Relaxed structures from a DFT study of Ru(cyclo[CCHCHCHCH]) adsorbed on Al-terminated RuAl(100)

They can include metastable forms and reference structures, such as a clean host or a free molecule. Learned potentials proposed many of the starting structures, and made any amorphous part.

A slab (Al48C5H4Ru37), relaxed in rev-vdW-DF2 with the first 48 atoms held:
94
Lattice="10.7907 0 0 -4.1503 9.9606 0 0 0 25" pbc="T T F"
Al 0 0 6
Al 4.15 0.83 6
Al 8.3 1.66 6
Al 1.66 2.49 6
Al 5.81 3.32 6
Al -0.83 4.15 6
Al 3.32 4.98 6
Al 7.471 5.81 6
Al 0.83 6.64 6
Al 4.98 7.471 6
Al -1.66 8.3 6
Al 2.49 9.131 6
Ru 2.075 0.415 7.496
Ru 6.225 1.245 7.496
Ru -0.415 2.075 7.496
Ru 3.735 2.905 7.496
Ru 7.886 3.735 7.496
Ru 1.245 4.565 7.496
Ru 5.395 5.395 7.496
Ru -1.245 6.225 7.496
Ru 2.905 7.056 7.496
Ru 7.055 7.886 7.496
Ru 0.415 8.716 7.496
Ru 4.565 9.546 7.496
Al 0 0 8.993
Al 4.15 0.83 8.993
Al 8.3 1.66 8.993
Al 1.66 2.49 8.993
Al 5.81 3.32 8.993
Al -0.83 4.15 8.993
Al 3.32 4.98 8.993
Al 7.471 5.81 8.993
Al 0.83 6.64 8.993
Al 4.98 7.471 8.993
Al -1.66 8.3 8.993
Al 2.49 9.131 8.993
Ru 2.075 0.415 10.489
Ru 6.225 1.245 10.489
Ru -0.415 2.075 10.489
Ru 3.735 2.905 10.489
Ru 7.886 3.735 10.489
Ru 1.245 4.565 10.489
Ru 5.395 5.395 10.489
Ru -1.245 6.225 10.489
Ru 2.905 7.056 10.489
Ru 7.055 7.886 10.489
Ru 0.415 8.716 10.489
Ru 4.565 9.546 10.489
Al 10.781 0.007 11.991
Al 4.145 0.834 11.953
Al 8.306 1.665 11.98
Al 1.634 2.486 11.979
Al 5.806 3.336 11.975
Al -0.826 4.123 11.983
Al 3.324 4.997 11.98
Al 7.47 5.794 11.963
Al 0.838 6.637 11.974
Al 4.971 7.475 11.98
Al -1.639 8.297 11.96
Al 2.494 9.124 11.973
Ru 2.09 0.41 13.506
Ru 6.2 1.223 13.495
Ru 3.727 2.92 13.518
Ru 7.885 3.727 13.527
Ru 1.237 4.554 13.53
Ru -1.24 6.215 13.531
Ru 2.915 7.092 13.548
Ru 7.074 7.865 13.464
Ru 0.448 8.724 13.512
Ru 4.532 9.558 13.452
Ru -0.445 2 13.648
Ru 5.396 5.445 13.576
Al 4.154 0.829 14.786
Al 1.677 2.479 14.796
Al 5.802 3.317 14.767
Al -0.839 4.14 14.798
Al 3.309 5.016 14.793
Al 7.476 5.806 14.8
Al 0.851 6.65 14.786
Al -1.616 8.3 14.76
Al 8.185 1.669 14.886
Al 4.993 7.608 14.913
Al -4.002 9.851 14.936
Al 2.458 9.136 15.07
Ru 4.804 9.784 16.319
C 2.807 9.244 17.052
H 6.759 1.497 17.464
H 3.808 7.251 17.458
C 7.314 0.571 17.621
C 3.809 8.333 17.606
C 8.493 0.453 18.436
C 4.738 9.045 18.442
H 8.981 1.26 18.979
H 5.567 8.618 19

A slab (Al48C5H4Ru37), relaxed in rev-vdW-DF2 with the first 48 atoms held:
94
Lattice="10.7907 0 0 -4.1503 9.9606 0 0 0 25" pbc="T T F"
Al 0 0 6
Al 4.15 0.83 6
Al 8.3 1.66 6
Al 1.66 2.49 6
Al 5.81 3.32 6
Al -0.83 4.15 6
Al 3.32 4.98 6
Al 7.471 5.81 6
Al 0.83 6.64 6
Al 4.98 7.471 6
Al -1.66 8.3 6
Al 2.49 9.131 6
Ru 2.075 0.415 7.496
Ru 6.225 1.245 7.496
Ru -0.415 2.075 7.496
Ru 3.735 2.905 7.496
Ru 7.886 3.735 7.496
Ru 1.245 4.565 7.496
Ru 5.395 5.395 7.496
Ru -1.245 6.225 7.496
Ru 2.905 7.056 7.496
Ru 7.055 7.886 7.496
Ru 0.415 8.716 7.496
Ru 4.565 9.546 7.496
Al 0 0 8.993
Al 4.15 0.83 8.993
Al 8.3 1.66 8.993
Al 1.66 2.49 8.993
Al 5.81 3.32 8.993
Al -0.83 4.15 8.993
Al 3.32 4.98 8.993
Al 7.471 5.81 8.993
Al 0.83 6.64 8.993
Al 4.98 7.471 8.993
Al -1.66 8.3 8.993
Al 2.49 9.131 8.993
Ru 2.075 0.415 10.489
Ru 6.225 1.245 10.489
Ru -0.415 2.075 10.489
Ru 3.735 2.905 10.489
Ru 7.886 3.735 10.489
Ru 1.245 4.565 10.489
Ru 5.395 5.395 10.489
Ru -1.245 6.225 10.489
Ru 2.905 7.056 10.489
Ru 7.055 7.886 10.489
Ru 0.415 8.716 10.489
Ru 4.565 9.546 10.489
Al 4.153 0.814 11.964
Al 8.293 1.673 11.961
Al 1.657 2.48 11.952
Al 5.804 3.337 11.983
Al -0.851 4.159 11.963
Al 3.334 4.99 11.993
Al 7.461 5.812 11.993
Al 0.834 6.654 11.981
Al 4.993 7.461 11.983
Al -1.647 8.287 11.977
Al 2.481 9.133 11.975
Al 6.633 9.957 11.964
Ru 2.921 7.091 13.447
Ru 2.068 0.403 13.503
Ru 6.224 1.226 13.52
Ru -0.424 2.087 13.521
Ru 3.723 2.884 13.506
Ru 7.872 3.744 13.532
Ru 1.227 4.556 13.462
Ru 7.059 7.884 13.537
Ru 4.536 9.565 13.493
Ru 5.336 5.416 13.65
Ru -1.199 6.228 13.576
Ru 0.45 8.71 13.553
Al 10.764 0.002 14.765
Al 4.147 0.815 14.788
Al 8.289 1.655 14.787
Al 1.653 2.468 14.767
Al 5.799 3.279 14.787
Al -0.834 4.149 14.801
Al 7.488 5.823 14.8
Al -1.633 8.312 14.794
Al 3.222 4.84 14.922
Al 0.967 6.631 14.908
Al 4.985 7.576 14.884
Al 2.497 9.165 15.064
Ru 3.133 6.813 16.325
C 2.611 8.821 17.045
H 0.609 7.843 17.454
H 4.827 8.995 17.453
C 1.689 7.831 17.604
C 3.896 8.451 17.613
C 2.392 6.898 18.444
C 3.764 7.279 18.437
H 1.955 6.077 19.006
H 4.566 6.784 18.982

A slab (Al48C5H4Ru37), relaxed in rev-vdW-DF2 with the first 48 atoms held:
94
Lattice="10.7907 0 0 -4.1503 9.9606 0 0 0 25" pbc="T T F"
Al 0 0 6
Al 4.15 0.83 6
Al 8.3 1.66 6
Al 1.66 2.49 6
Al 5.81 3.32 6
Al -0.83 4.15 6
Al 3.32 4.98 6
Al 7.471 5.81 6
Al 0.83 6.64 6
Al 4.98 7.471 6
Al -1.66 8.3 6
Al 2.49 9.131 6
Ru 2.075 0.415 7.496
Ru 6.225 1.245 7.496
Ru -0.415 2.075 7.496
Ru 3.735 2.905 7.496
Ru 7.886 3.735 7.496
Ru 1.245 4.565 7.496
Ru 5.395 5.395 7.496
Ru -1.245 6.225 7.496
Ru 2.905 7.056 7.496
Ru 7.055 7.886 7.496
Ru 0.415 8.716 7.496
Ru 4.565 9.546 7.496
Al 0 0 8.993
Al 4.15 0.83 8.993
Al 8.3 1.66 8.993
Al 1.66 2.49 8.993
Al 5.81 3.32 8.993
Al -0.83 4.15 8.993
Al 3.32 4.98 8.993
Al 7.471 5.81 8.993
Al 0.83 6.64 8.993
Al 4.98 7.471 8.993
Al -1.66 8.3 8.993
Al 2.49 9.131 8.993
Ru 2.075 0.415 10.489
Ru 6.225 1.245 10.489
Ru -0.415 2.075 10.489
Ru 3.735 2.905 10.489
Ru 7.886 3.735 10.489
Ru 1.245 4.565 10.489
Ru 5.395 5.395 10.489
Ru -1.245 6.225 10.489
Ru 2.905 7.056 10.489
Ru 7.055 7.886 10.489
Ru 0.415 8.716 10.489
Ru 4.565 9.546 10.489
Al 4.176 0.834 11.979
Al 8.295 1.655 11.98
Al 1.665 2.486 11.953
Al 5.82 3.313 11.991
Al -0.834 4.157 11.973
Al 3.299 4.984 11.96
Al 7.48 5.805 11.981
Al 0.822 6.643 11.974
Al 4.981 7.487 11.963
Al -1.664 8.284 11.98
Al 2.486 9.158 11.983
Al 6.645 9.944 11.975
Ru 2.084 0.4 13.518
Ru -0.389 2.097 13.495
Ru 3.72 2.91 13.506
Ru 7.918 3.723 13.453
Ru 1.213 4.557 13.512
Ru 5.376 5.415 13.464
Ru -1.254 6.189 13.548
Ru 2.9 7.066 13.531
Ru 0.423 8.727 13.53
Ru 4.566 9.554 13.527
Ru 6.255 1.32 13.648
Ru 7.054 7.836 13.576
Al 0.008 0.003 14.767
Al 4.133 0.841 14.796
Al 1.656 2.492 14.786
Al 3.276 4.981 14.76
Al 0.809 6.631 14.786
Al 4.975 7.475 14.8
Al -1.649 8.264 14.793
Al 2.499 9.141 14.798
Al 8.416 1.651 14.886
Al 5.661 3.43 14.936
Al 7.458 5.673 14.913
Al -0.797 4.144 15.07
Ru 7.646 3.496 16.319
C -1.147 4.033 17.052
H 9.839 1.819 17.462
H -2.145 6.027 17.459
C 9.285 2.746 17.62
C 8.643 4.946 17.607
C 8.107 2.865 18.436
C 7.713 4.234 18.443
H 7.618 2.058 18.978
H 6.885 4.662 19.001
